Relaxed crystal structures

Tm2MgTiO6 (P21/c), relaxed in r2SCAN+rVV10:
{"group": "P2_1/c", "cell": {"a": 5.199, "b": 5.531, "c": 9.127, "beta": 124.26}, "sites": [["Tm", "4e", 0.2274, 0.0702, 0.7477], ["Mg", "2a", 0, 0, 0], ["Ti", "2d", 0.5, 0, 0.5], ["O", "4e", 0.138, 0.1868, 0.4414], ["O", "4e", 0.2517, 0.7015, 0.4343], ["O", "4e", 0.3778, 0.0471, 0.2564]]}

SrTi(BO3)2 (R-3), relaxed in r2SCAN+rVV10:
{"group": "R-3", "cell": {"a": 4.911, "c": 15.993}, "sites": [["Sr", "3a", 0, 0, 0], ["Ti", "3b", 0, 0, 0.5], ["B", "6c", 0, 0, 0.2357], ["O", "18f", 0.0258, 0.429, 0.905]]}

Rb2TiTeO6 (R3), relaxed in r2SCAN+rVV10:
{"group": "R3", "cell": {"a": 5.341, "c": 19.024}, "sites": [["Rb", "3a", 0, 0, 0], ["Rb", "3a", 0, 0, 0.2778], ["Ti", "3a", 0, 0, 0.4746], ["Te", "3a", 0, 0, 0.8016], ["O", "9b", 0.0816, 0.3349, 0.4116], ["O", "9b", 0.0802, 0.7376, 0.5292]]}

Ag2TiTeO6 (R3), relaxed in r2SCAN+rVV10:
{"group": "R3", "cell": {"a": 5.231, "c": 16.415}, "sites": [["Ag", "3a", 0, 0, 0], ["Ag", "3a", 0, 0, 0.2818], ["Ti", "3a", 0, 0, 0.4807], ["Te", "3a", 0, 0, 0.7993], ["O", "9b", 0.0036, 0.393, 0.0712], ["O", "9b", 0.0585, 0.7116, 0.5374]]}

Rb2TiTeO6 (Fm-3m), relaxed in r2SCAN+rVV10:
{"group": "Fm-3m", "cell": {"a": 7.912}, "sites": [["Rb", "8c", 0.25, 0.25, 0.25], ["Ti", "4a", 0, 0, 0], ["Te", "4b", 0.5, 0.5, 0.5], ["O", "24e", 0.2533, 0, 0]]}
